Relaxed structures: Pnma NdRhO3(100) on Cmcm Ta3N5(001)

2 cells of NdRhO3(100) on 4 of Ta3N5(001), with [010] along [100]; the film is strained by −0.3% and −4.2% in the plane and +2.8% along its normal. The learned potential PET-MAD placed the film on the substrate, for up to three pairs of terminations. DFT then relaxed up to 6 Å on each side of the interface, with the rest of the substrate held and the rest of the film rigid, and the same atoms of each slab alone.

The interface (100 N, 32 Nd, 96 O, 32 Rh and 60 Ta atoms), relaxed in r2SCAN+rVV10:
320
Lattice="-7.7481 0 0 0 -10.2404 0 0 0 64" pbc="T T F"
N -5.814 -8.221 7.441
N -1.94 -8.221 7.441
N -3.877 -3.101 7.441
N -0.003 -3.101 7.441
Ta -3.877 -8.779 7.706
Ta -0.003 -8.779 7.706
Ta -5.814 -3.659 7.706
Ta -1.94 -3.659 7.706
N -5.813 -5.424 8.163
N -1.939 -5.424 8.163
N -3.876 -0.303 8.163
N -0.002 -0.303 8.163
Ta -5.812 -7 9.266
Ta -1.938 -7 9.266
Ta -3.875 -1.879 9.266
Ta -0.001 -1.879 9.266
N -3.875 -7.733 9.376
N -0.001 -7.733 9.376
N -5.812 -2.613 9.376
N -1.938 -2.613 9.376
N -5.809 -5.583 10.774
N -1.935 -5.583 10.774
N -7.746 -0.463 10.774
N -3.873 -0.463 10.774
N -5.812 -8.254 11.177
N -1.938 -8.254 11.177
N -3.875 -3.133 11.177
N -0.001 -3.133 11.177
Ta -7.745 -8.86 11.375
Ta -3.872 -8.86 11.375
Ta -5.809 -3.74 11.375
Ta -1.935 -3.74 11.375
Ta -5.811 -6.489 12.588
Ta -1.937 -6.489 12.588
Ta -3.874 -1.369 12.588
Ta 0 -1.369 12.588
N -3.874 -7.083 12.728
N 0 -7.083 12.728
N -5.811 -1.963 12.728
N -1.937 -1.963 12.728
N -3.874 -9.759 13.195
N 0 -9.759 13.195
N -5.811 -4.639 13.195
N -1.937 -4.639 13.195
Ta -3.874 -8.224 14.539
Ta 0 -8.224 14.539
N -5.811 -7.547 14.539
N -1.937 -7.547 14.539
Ta -5.811 -3.104 14.539
Ta -1.937 -3.104 14.539
N -3.874 -2.426 14.539
N 0 -2.426 14.539
N -3.874 -9.759 15.883
N 0 -9.759 15.883
N -5.811 -4.639 15.883
N -1.937 -4.639 15.883
N -3.874 -7.083 16.351
N 0 -7.083 16.351
N -5.811 -1.963 16.351
N -1.937 -1.963 16.351
Ta -5.811 -6.489 16.491
Ta -1.937 -6.489 16.491
Ta -3.874 -1.369 16.491
Ta 0 -1.369 16.491
Ta -3.874 -8.872 17.724
Ta 0 -8.872 17.724
Ta -5.811 -3.752 17.724
Ta -1.937 -3.752 17.724
N -5.811 -8.278 17.864
N -1.937 -8.278 17.864
N -3.874 -3.158 17.864
N 0 -3.158 17.864
N -5.811 -5.602 18.331
N -1.937 -5.602 18.331
N -3.874 -0.482 18.331
N 0 -0.482 18.331
N -3.874 -7.814 19.675
N 0 -7.814 19.675
Ta -5.811 -7.136 19.675
Ta -1.937 -7.136 19.675
N -5.811 -2.694 19.675
N -1.937 -2.694 19.675
Ta -3.874 -2.016 19.675
Ta 0 -2.016 19.675
N -5.811 -5.602 21.019
N -1.937 -5.602 21.019
N -3.874 -0.482 21.019
N 0 -0.482 21.019
N -5.811 -8.278 21.486
N -1.937 -8.278 21.486
N -3.874 -3.158 21.486
N 0 -3.158 21.486
Ta -3.874 -8.872 21.627
Ta 0 -8.872 21.627
Ta -5.811 -3.752 21.627
Ta -1.937 -3.752 21.627
Ta -5.811 -6.489 22.86
Ta -1.937 -6.489 22.86
Ta -3.874 -1.369 22.86
Ta 0 -1.369 22.86
N -3.874 -7.083 23
N 0 -7.083 23
N -5.811 -1.963 23
N -1.937 -1.963 23
N -3.874 -9.759 23.467
N 0 -9.759 23.467
N -5.811 -4.639 23.467
N -1.937 -4.639 23.467
Ta -3.874 -8.224 24.811
Ta 0 -8.224 24.811
N -5.811 -7.547 24.811
N -1.937 -7.547 24.811
Ta -5.811 -3.104 24.811
Ta -1.937 -3.104 24.811
N -3.874 -2.426 24.811
N 0 -2.426 24.811
N -3.874 -9.759 26.155
N 0 -9.759 26.155
N -5.811 -4.639 26.155
N -1.937 -4.639 26.155
N -3.874 -7.083 26.622
N 0 -7.083 26.622
N -5.811 -1.963 26.622
N -1.937 -1.963 26.622
Ta -5.811 -6.489 26.762
Ta -1.937 -6.489 26.762
Ta -3.874 -1.369 26.762
Ta 0 -1.369 26.762
Ta -3.874 -8.879 27.974
Ta 0 -8.849 27.98
Ta -5.814 -3.733 27.982
Ta -1.934 -3.734 27.982
N -3.874 -3.155 28.138
N 0 -3.155 28.138
N -5.803 -8.266 28.192
N -1.945 -8.266 28.193
N -3.874 -0.469 28.535
N -5.734 -5.612 28.592
N -2.016 -5.613 28.592
N 0 -0.456 28.592
N -5.854 -2.604 29.913
N -1.894 -2.604 29.913
N 0 -7.908 29.985
Ta -5.787 -7.09 30.024
Ta -1.962 -7.09 30.024
Ta -3.874 -1.984 29.994
Ta 0 -1.868 30.016
N -3.874 -7.77 30.16
N -6.189 -5.485 31.049
N -1.554 -5.486 31.05
N -3.874 -0.348 31.029
N -0.001 -0.37 31.336
Ta -5.824 -3.783 31.645
Ta -1.922 -3.784 31.644
N -3.874 -3.293 31.574
Ta -0.001 -8.804 31.765
N 0 -3.064 31.902
Ta -3.874 -9.045 31.979
N -5.918 -7.946 32.068
N -1.832 -7.947 32.067
O -5.28 -10.045 33.216
O -2.47 -10.044 33.217
O -5.576 -4.835 33.393
O -2.176 -4.834 33.392
Nd -0.001 -5.862 33.638
Nd 0 -1.183 33.712
O -0.001 -9.015 33.943
O -3.875 -7.854 33.956
Rh -5.797 -8.403 34.189
Rh -1.952 -8.402 34.189
O -3.876 -2.732 34.426
Rh -5.749 -3.244 34.532
Rh -2.003 -3.242 34.53
O -0.002 -3.771 34.652
Nd -3.876 -5.697 34.775
Nd -3.876 -0.526 34.928
O -6.272 -6.654 35.392
O -1.477 -6.652 35.392
O -6.237 -1.487 35.535
O -1.514 -1.486 35.534
O -5.471 -9.17 36.142
O -2.279 -9.164 36.139
O -5.479 -4.113 36.334
O -2.273 -4.109 36.33
Nd -0.001 -8.146 36.71
Nd -0.003 -3.03 36.891
O -3.871 -6.338 37.028
O -3.871 -1.133 37.217
Rh -5.838 -5.818 37.308
Rh -1.906 -5.809 37.303
Rh -5.837 -0.603 37.333
Rh -1.908 -0.593 37.328
O -7.745 -5.245 37.579
O -7.745 -0.046 37.574
Nd -3.878 -8.515 37.807
Nd -3.877 -3.341 37.837
O -6.239 -7.48 38.474
O -1.512 -7.469 38.474
O -6.213 -2.284 38.514
O -1.542 -2.274 38.513
O -2.288 -9.982 39.142
O -2.288 -4.861 39.142
O -5.449 -10.028 39.158
O -5.449 -4.908 39.158
Nd -0.01 -5.946 39.837
Nd -0.01 -0.825 39.837
O -3.886 -7.833 40.062
O -3.886 -2.713 40.062
Rh -5.81 -8.341 40.312
Rh -1.936 -8.338 40.314
Rh -5.81 -3.22 40.312
Rh -1.936 -3.218 40.314
O -7.733 -8.847 40.561
O -7.733 -3.727 40.561
Nd -3.863 -5.619 40.788
Nd -3.863 -0.499 40.788
O -6.173 -6.653 41.472
O -1.579 -6.694 41.489
O -1.579 -1.574 41.489
O -6.173 -1.532 41.472
O -5.455 -9.256 42.13
O -2.298 -9.212 42.147
O -5.455 -4.136 42.13
O -2.298 -4.092 42.147
Nd -7.736 -8.176 42.829
Nd -7.736 -3.055 42.829
O -3.858 -6.286 43.058
O -3.858 -1.166 43.058
Rh -5.81 -5.778 43.304
Rh -1.935 -5.778 43.307
Rh -5.81 -0.657 43.304
Rh -1.935 -0.658 43.307
O -0.011 -5.271 43.558
O -0.011 -0.15 43.558
Nd -3.882 -8.504 43.781
Nd -3.882 -3.384 43.781
O -1.574 -7.467 44.462
O -6.165 -7.422 44.477
O -6.165 -2.302 44.477
O -1.574 -2.347 44.462
O -5.449 -10.028 45.144
O -2.288 -9.982 45.128
O -5.449 -4.908 45.144
O -2.288 -4.861 45.128
Nd -0.01 -5.946 45.824
Nd -0.01 -0.825 45.824
O -3.886 -7.833 46.048
O -3.886 -2.713 46.048
Rh -5.81 -8.341 46.298
Rh -1.936 -8.338 46.3
Rh -5.81 -3.22 46.298
Rh -1.936 -3.218 46.3
O -7.733 -8.847 46.548
O -7.733 -3.727 46.548
Nd -3.863 -5.619 46.774
Nd -3.863 -0.499 46.774
O -6.173 -6.653 47.459
O -1.579 -6.694 47.475
O -1.579 -1.574 47.475
O -6.173 -1.532 47.459
O -5.455 -9.256 48.117
O -2.298 -9.212 48.133
O -5.455 -4.136 48.117
O -2.298 -4.092 48.133
Nd -7.736 -8.176 48.816
Nd -7.736 -3.055 48.816
O -3.858 -6.286 49.044
O -3.858 -1.166 49.044
Rh -5.81 -5.778 49.291
Rh -1.935 -5.778 49.293
Rh -5.81 -0.657 49.291
Rh -1.935 -0.658 49.293
O -0.011 -5.271 49.545
O -0.011 -0.15 49.545
Nd -3.882 -8.504 49.767
Nd -3.882 -3.384 49.767
O -1.574 -7.467 50.449
O -1.574 -2.347 50.449
O -6.165 -7.422 50.464
O -6.165 -2.302 50.464
O -5.449 -10.028 51.131
O -2.288 -9.982 51.115
O -5.449 -4.908 51.131
O -2.288 -4.861 51.115
Nd -7.74 -5.914 51.837
Nd -7.74 -0.794 51.837
O -3.862 -7.852 52.075
O -3.862 -2.732 52.075
Rh -1.917 -8.345 52.346
Rh -1.917 -3.225 52.346
Rh -5.806 -8.353 52.35
Rh -5.806 -3.233 52.35
O -7.736 -8.83 52.7
O -7.736 -3.71 52.7
Nd -3.86 -5.604 52.797
Nd -3.86 -0.484 52.797
O -6.11 -6.658 53.408
O -1.616 -6.649 53.411
O -6.11 -1.537 53.408
O -1.616 -1.529 53.411
O -5.441 -9.27 54.16
O -2.282 -9.264 54.163
O -5.441 -4.149 54.16
O -2.282 -4.143 54.163
Nd -7.739 -8.289 55.117
Nd -7.739 -3.169 55.117
O -3.867 -6.325 55.153
O -3.867 -1.205 55.153
Rh -5.871 -5.963 55.257
Rh -1.86 -5.962 55.259
Rh -5.871 -0.843 55.257
Rh -1.86 -0.842 55.259
O -7.739 -5.487 55.616
O -7.739 -0.367 55.616
Nd -3.867 -8.513 55.888
Nd -3.867 -3.393 55.888
O -5.916 -7.495 56.449
O -1.814 -7.491 56.448
O -5.916 -2.375 56.449
O -1.814 -2.37 56.448

The strained slab of Pnma NdRhO3(100) alone (32 Nd, 96 O and 32 Rh atoms), relaxed in r2SCAN+rVV10:
160
Lattice="-7.7481 0 0 0 -10.2404 0 0 0 38.4" pbc="T T F"
O -5.681 -5.223 7.698
O -2.075 -5.222 7.697
O -5.681 -0.103 7.698
O -2.075 -0.102 7.697
Nd -0.004 -6.202 8.252
Nd -0.004 -1.081 8.252
O -3.878 -8.238 8.483
O -3.878 -3.118 8.483
Rh -5.752 -8.761 8.826
Rh -2.004 -8.758 8.823
Rh -5.752 -3.641 8.826
Rh -2.004 -3.638 8.823
O -0.004 -9.198 9.013
Nd -3.878 -5.986 9.005
O -0.004 -4.078 9.013
Nd -3.878 -0.866 9.005
O -6.214 -6.934 9.923
O -1.542 -6.932 9.922
O -6.214 -1.814 9.923
O -1.542 -1.812 9.922
O -5.49 -9.412 10.671
O -2.27 -9.408 10.666
O -5.49 -4.292 10.671
O -2.27 -4.287 10.666
Nd -0.006 -8.377 11.26
Nd -0.006 -3.257 11.26
O -3.875 -6.51 11.361
O -3.875 -1.39 11.361
Rh -5.813 -5.999 11.7
Rh -1.939 -5.99 11.695
Rh -5.813 -0.879 11.7
Rh -1.939 -0.87 11.695
O -0.001 -5.469 11.972
O -0.001 -0.349 11.972
Nd -3.88 -8.679 12.221
Nd -3.88 -3.559 12.221
O -6.199 -7.644 12.905
O -1.562 -7.632 12.904
O -6.199 -2.523 12.905
O -1.562 -2.512 12.904
O -2.291 -10.184 13.543
O -2.291 -5.064 13.543
O -5.452 -10.231 13.559
O -5.452 -5.111 13.559
Nd -0.013 -6.148 14.238
Nd -0.013 -1.028 14.238
O -3.889 -8.036 14.462
O -3.889 -2.916 14.462
Rh -5.813 -8.543 14.713
Rh -1.939 -8.541 14.715
Rh -5.813 -3.423 14.713
Rh -1.939 -3.421 14.715
O -7.735 -9.05 14.962
O -7.735 -3.929 14.962
Nd -3.866 -5.822 15.188
Nd -3.866 -0.701 15.188
O -6.175 -6.855 15.873
O -1.582 -6.897 15.889
O -1.582 -1.777 15.889
O -6.175 -1.735 15.873
O -5.458 -9.459 16.531
O -2.3 -9.415 16.547
O -5.458 -4.338 16.531
O -2.3 -4.295 16.547
Nd -7.739 -8.378 17.23
Nd -7.739 -3.258 17.23
O -3.861 -6.489 17.458
O -3.861 -1.369 17.458
Rh -5.813 -5.98 17.705
Rh -1.938 -5.981 17.707
Rh -5.813 -0.86 17.705
Rh -1.938 -0.861 17.707
O -0.014 -5.473 17.959
O -0.014 -0.353 17.959
Nd -3.885 -8.707 18.181
Nd -3.885 -3.587 18.181
O -1.577 -7.67 18.863
O -6.168 -7.625 18.878
O -6.168 -2.505 18.878
O -1.577 -2.55 18.863
O -5.452 -10.231 19.545
O -2.291 -10.184 19.529
O -5.452 -5.111 19.545
O -2.291 -5.064 19.529
Nd -0.013 -6.148 20.225
Nd -0.013 -1.028 20.225
O -3.889 -8.036 20.449
O -3.889 -2.916 20.449
Rh -5.813 -8.543 20.699
Rh -1.939 -8.541 20.701
Rh -5.813 -3.423 20.699
Rh -1.939 -3.421 20.701
O -7.735 -9.05 20.948
O -7.735 -3.929 20.948
Nd -3.866 -5.822 21.175
Nd -3.866 -0.701 21.175
O -6.175 -6.855 21.859
O -1.582 -6.897 21.876
O -1.582 -1.777 21.876
O -6.175 -1.735 21.859
O -5.458 -9.459 22.518
O -2.3 -9.415 22.534
O -5.458 -4.338 22.518
O -2.3 -4.295 22.534
Nd -7.739 -8.378 23.216
Nd -7.739 -3.258 23.216
O -3.861 -6.489 23.445
O -3.861 -1.369 23.445
Rh -5.813 -5.98 23.691
Rh -1.938 -5.981 23.694
Rh -5.813 -0.86 23.691
Rh -1.938 -0.861 23.694
O -0.014 -5.473 23.945
O -0.014 -0.353 23.945
Nd -3.885 -8.707 24.168
Nd -3.885 -3.587 24.168
O -1.577 -7.67 24.849
O -1.577 -2.55 24.849
O -6.168 -7.625 24.865
O -6.168 -2.505 24.865
O -5.452 -10.231 25.531
O -2.291 -10.184 25.515
O -5.452 -5.111 25.531
O -2.291 -5.064 25.515
Nd -7.743 -6.117 26.237
Nd -7.743 -0.997 26.237
O -3.865 -8.055 26.476
O -3.865 -2.935 26.476
Rh -1.919 -8.548 26.747
Rh -1.919 -3.428 26.747
Rh -5.809 -8.556 26.751
Rh -5.809 -3.436 26.751
O -7.738 -9.033 27.101
O -7.738 -3.913 27.101
Nd -3.863 -5.807 27.197
Nd -3.863 -0.687 27.197
O -6.113 -6.86 27.808
O -1.619 -6.852 27.812
O -6.113 -1.74 27.808
O -1.619 -1.732 27.812
O -5.443 -9.472 28.56
O -2.285 -9.466 28.563
O -5.443 -4.352 28.56
O -2.285 -4.346 28.563
Nd -7.742 -8.492 29.518
Nd -7.742 -3.372 29.518
O -3.869 -6.527 29.553
O -3.869 -1.407 29.553
Rh -5.874 -6.166 29.658
Rh -1.863 -6.165 29.66
Rh -5.874 -1.046 29.658
Rh -1.863 -1.045 29.66
O -7.741 -5.69 30.017
O -7.741 -0.57 30.017
Nd -3.87 -8.716 30.289
Nd -3.87 -3.596 30.289
O -5.919 -7.698 30.849
O -1.817 -7.693 30.849
O -5.919 -2.578 30.849
O -1.817 -2.573 30.849

The interface (100 N, 32 Nd, 96 O, 32 Rh and 60 Ta atoms), relaxed in r2SCAN+rVV10:
320
Lattice="-7.7481 0 0 0 -10.2404 0 0 0 64" pbc="T T F"
N -5.814 -8.221 7.358
N -1.94 -8.221 7.358
N -3.877 -3.101 7.358
N -0.003 -3.101 7.358
Ta -3.877 -8.779 7.624
Ta -0.003 -8.779 7.624
Ta -5.814 -3.659 7.624
Ta -1.94 -3.659 7.624
N -5.813 -5.424 8.081
N -1.939 -5.424 8.081
N -3.876 -0.303 8.081
N -0.002 -0.303 8.081
Ta -5.812 -7 9.184
Ta -1.938 -7 9.184
Ta -3.875 -1.879 9.184
Ta -0.001 -1.879 9.184
N -3.875 -7.733 9.293
N -0.001 -7.733 9.293
N -5.812 -2.613 9.293
N -1.938 -2.613 9.293
N -5.809 -5.583 10.692
N -1.935 -5.583 10.692
N -7.746 -0.463 10.692
N -3.873 -0.463 10.692
N -5.812 -8.254 11.095
N -1.938 -8.254 11.095
N -3.875 -3.133 11.095
N -0.001 -3.133 11.095
Ta -7.745 -8.86 11.293
Ta -3.872 -8.86 11.293
Ta -5.809 -3.74 11.293
Ta -1.935 -3.74 11.293
Ta -5.811 -6.489 12.505
Ta -1.937 -6.489 12.505
Ta -3.874 -1.369 12.505
Ta 0 -1.369 12.505
N -3.874 -7.083 12.646
N 0 -7.083 12.646
N -5.811 -1.963 12.646
N -1.937 -1.963 12.646
N -3.874 -9.759 13.113
N 0 -9.759 13.113
N -5.811 -4.639 13.113
N -1.937 -4.639 13.113
Ta -3.874 -8.224 14.457
Ta 0 -8.224 14.457
N -5.811 -7.547 14.457
N -1.937 -7.547 14.457
Ta -5.811 -3.104 14.457
Ta -1.937 -3.104 14.457
N -3.874 -2.426 14.457
N 0 -2.426 14.457
N -3.874 -9.759 15.801
N 0 -9.759 15.801
N -5.811 -4.639 15.801
N -1.937 -4.639 15.801
N -3.874 -7.083 16.268
N 0 -7.083 16.268
N -5.811 -1.963 16.268
N -1.937 -1.963 16.268
Ta -5.811 -6.489 16.408
Ta -1.937 -6.489 16.408
Ta -3.874 -1.369 16.408
Ta 0 -1.369 16.408
Ta -3.874 -8.872 17.642
Ta 0 -8.872 17.642
Ta -5.811 -3.752 17.642
Ta -1.937 -3.752 17.642
N -5.811 -8.278 17.782
N -1.937 -8.278 17.782
N -3.874 -3.158 17.782
N 0 -3.158 17.782
N -5.811 -5.602 18.249
N -1.937 -5.602 18.249
N -3.874 -0.482 18.249
N 0 -0.482 18.249
N -3.874 -7.814 19.593
N 0 -7.814 19.593
Ta -5.811 -7.136 19.593
Ta -1.937 -7.136 19.593
N -5.811 -2.694 19.593
N -1.937 -2.694 19.593
Ta -3.874 -2.016 19.593
Ta 0 -2.016 19.593
N -5.811 -5.602 20.937
N -1.937 -5.602 20.937
N -3.874 -0.482 20.937
N 0 -0.482 20.937
N -5.811 -8.278 21.404
N -1.937 -8.278 21.404
N -3.874 -3.158 21.404
N 0 -3.158 21.404
Ta -3.874 -8.872 21.544
Ta 0 -8.872 21.544
Ta -5.811 -3.752 21.544
Ta -1.937 -3.752 21.544
Ta -5.811 -6.489 22.778
Ta -1.937 -6.489 22.778
Ta -3.874 -1.369 22.778
Ta 0 -1.369 22.778
N -3.874 -7.083 22.918
N 0 -7.083 22.918
N -5.811 -1.963 22.918
N -1.937 -1.963 22.918
N -3.874 -9.759 23.385
N 0 -9.759 23.385
N -5.811 -4.639 23.385
N -1.937 -4.639 23.385
Ta -3.874 -8.224 24.729
Ta 0 -8.224 24.729
N -5.811 -7.547 24.729
N -1.937 -7.547 24.729
Ta -5.811 -3.104 24.729
Ta -1.937 -3.104 24.729
N -3.874 -2.426 24.729
N 0 -2.426 24.729
N -3.874 -9.759 26.073
N 0 -9.759 26.073
N -5.811 -4.639 26.073
N -1.937 -4.639 26.073
N -3.874 -7.083 26.54
N 0 -7.083 26.54
N -5.811 -1.963 26.54
N -1.937 -1.963 26.54
Ta -5.811 -6.489 26.68
Ta -1.937 -6.489 26.68
Ta -3.874 -1.369 26.68
Ta 0 -1.369 26.68
Ta -3.927 -8.865 27.905
Ta -0.021 -8.882 27.884
Ta -5.786 -3.715 27.9
Ta -1.901 -3.68 27.886
N -5.866 -8.27 28.129
N -1.961 -8.265 28.084
N -3.849 -3.166 28.053
N -7.707 -3.132 28.055
N -5.87 -5.584 28.545
N -1.762 -5.567 28.477
N -3.885 -0.474 28.511
N -0.061 -0.473 28.473
Ta -1.97 -6.928 29.833
N -1.896 -2.683 29.827
N -3.912 -7.805 29.869
N -5.731 -2.654 29.874
Ta -7.721 -1.969 29.947
Ta -5.945 -6.886 30.047
Ta -3.762 -1.961 29.964
N -0.122 -7.672 30.208
N -2.55 -5.636 31.073
N -7.572 -0.372 31.06
N -3.712 -0.495 31.284
N -5.718 -5.588 31.438
Ta -3.913 -8.905 31.471
N -7.722 -3.333 31.483
Ta -1.882 -3.963 31.642
Ta -5.778 -3.629 31.633
N -3.734 -3.177 31.679
N -5.893 -8.494 31.767
Ta -0.243 -9.048 31.925
N -2.229 -8.266 32.334
O -5.169 -7.85 32.867
O -5.799 -2.232 33.135
O -1.36 -5.243 33.196
O -1.253 -0.251 33.209
Nd -3.423 -6.308 33.573
Nd -3.476 -1.54 33.576
O -7.522 -8.474 33.885
Rh -1.763 -8.932 34.306
Rh -1.683 -3.663 34.344
O -3.668 -9.603 34.545
Rh -5.543 -8.927 34.462
O -3.641 -4.18 34.488
O -7.511 -3.725 34.552
Rh -5.63 -3.624 34.576
Nd -7.513 -1.229 34.718
Nd -7.601 -6.161 34.853
O -5.184 -7.194 35.437
O -2.112 -7.168 35.399
O -2.003 -1.997 35.453
O -4.875 -2.074 35.595
O -6.025 -9.926 36.148
O -1.305 -9.772 36.177
O -5.892 -4.785 36.241
O -1.331 -4.823 36.336
Nd -3.576 -8.783 36.814
Nd -3.513 -3.716 36.851
O -7.488 -6.976 37.05
O -7.454 -1.816 37.025
Rh -5.535 -6.457 37.33
Rh -5.498 -1.281 37.326
Rh -1.665 -1.242 37.321
Rh -1.691 -6.461 37.377
O -3.616 -5.899 37.601
O -3.586 -0.69 37.632
Nd -7.495 -9.167 37.827
Nd -7.472 -4.003 37.819
O -2.095 -8.156 38.529
O -5.15 -8.13 38.489
O -5.102 -2.967 38.5
O -2.03 -2.944 38.505
O -1.295 -5.579 39.175
O -5.882 -5.532 39.16
O -1.295 -0.458 39.175
O -5.882 -0.412 39.16
Nd -3.604 -6.616 39.855
Nd -3.604 -1.496 39.855
O -7.48 -8.504 40.079
O -7.48 -3.384 40.079
Rh -5.53 -9.009 40.332
Rh -1.656 -9.011 40.33
Rh -5.53 -3.889 40.332
Rh -1.656 -3.891 40.33
O -3.579 -9.518 40.579
O -3.579 -4.397 40.579
Nd -7.457 -6.29 40.806
Nd -7.457 -1.17 40.806
O -5.174 -7.365 41.506
O -2.019 -7.323 41.49
O -5.174 -2.245 41.506
O -2.019 -2.203 41.49
O -1.301 -9.927 42.148
O -1.301 -4.806 42.148
O -5.892 -9.883 42.164
O -5.892 -4.763 42.164
Nd -3.582 -8.846 42.847
Nd -3.582 -3.726 42.847
O -7.452 -6.957 43.075
O -7.452 -1.837 43.075
Rh -5.529 -6.449 43.325
Rh -1.656 -6.448 43.322
Rh -5.529 -1.329 43.325
Rh -1.656 -1.328 43.322
O -3.605 -5.941 43.576
O -3.605 -0.821 43.576
Nd -7.476 -9.175 43.798
Nd -7.476 -4.055 43.798
O -5.168 -8.138 44.48
O -2.011 -8.093 44.495
O -5.168 -3.018 44.48
O -2.011 -2.973 44.495
O -5.882 -5.532 45.146
O -5.882 -0.412 45.146
O -1.295 -5.579 45.162
O -1.295 -0.458 45.162
Nd -3.604 -6.616 45.842
Nd -3.604 -1.496 45.842
O -7.48 -8.504 46.066
O -7.48 -3.384 46.066
Rh -5.53 -9.009 46.318
Rh -1.656 -9.011 46.316
Rh -5.53 -3.889 46.318
Rh -1.656 -3.891 46.316
O -3.579 -9.518 46.566
O -3.579 -4.397 46.566
Nd -7.457 -6.29 46.792
Nd -7.457 -1.17 46.792
O -5.174 -7.365 47.493
O -2.019 -7.323 47.476
O -5.174 -2.245 47.493
O -2.019 -2.203 47.476
O -1.301 -9.927 48.135
O -1.301 -4.806 48.135
O -5.892 -9.883 48.151
O -5.892 -4.763 48.151
Nd -3.582 -8.846 48.833
Nd -3.582 -3.726 48.833
O -7.452 -6.957 49.062
O -7.452 -1.837 49.062
Rh -5.529 -6.449 49.311
Rh -1.656 -6.448 49.308
Rh -5.529 -1.329 49.311
Rh -1.656 -1.328 49.308
O -3.605 -5.941 49.562
O -3.605 -0.821 49.562
Nd -7.476 -9.175 49.785
Nd -7.476 -4.055 49.785
O -5.168 -8.138 50.467
O -2.011 -8.093 50.482
O -5.168 -3.018 50.467
O -2.011 -2.973 50.482
O -1.295 -5.579 51.148
O -5.882 -5.532 51.133
O -1.295 -0.458 51.148
O -5.882 -0.412 51.133
Nd -3.596 -6.597 51.884
Nd -3.596 -1.477 51.884
O -7.453 -8.516 52.076
O -7.453 -3.396 52.076
Rh -5.497 -8.998 52.327
Rh -5.497 -3.877 52.327
Rh -1.657 -9.021 52.368
Rh -1.657 -3.901 52.368
O -3.585 -9.501 52.745
O -3.585 -4.38 52.745
Nd -7.46 -6.303 52.809
Nd -7.46 -1.183 52.809
O -1.921 -7.312 53.439
O -1.921 -2.192 53.439
O -5.103 -7.378 53.545
O -5.103 -2.258 53.545
O -6.081 -9.839 54.035
O -6.081 -4.719 54.035
O -1.314 -9.886 54.197
O -1.314 -4.766 54.197
Nd -3.576 -8.854 55.182
Rh -5.353 -6.116 55.218
Nd -3.576 -3.734 55.182
Rh -5.353 -0.996 55.218
O -7.349 -6.755 55.303
Rh -1.642 -6.545 55.279
O -7.349 -1.634 55.303
Rh -1.642 -1.425 55.279
O -3.526 -6.247 55.696
O -3.526 -1.127 55.696
Nd -7.49 -9.055 55.897
Nd -7.49 -3.935 55.897
O -5.367 -9.694 56.528
O -1.781 -8.091 56.494
O -5.367 -4.574 56.528
O -1.781 -2.971 56.494
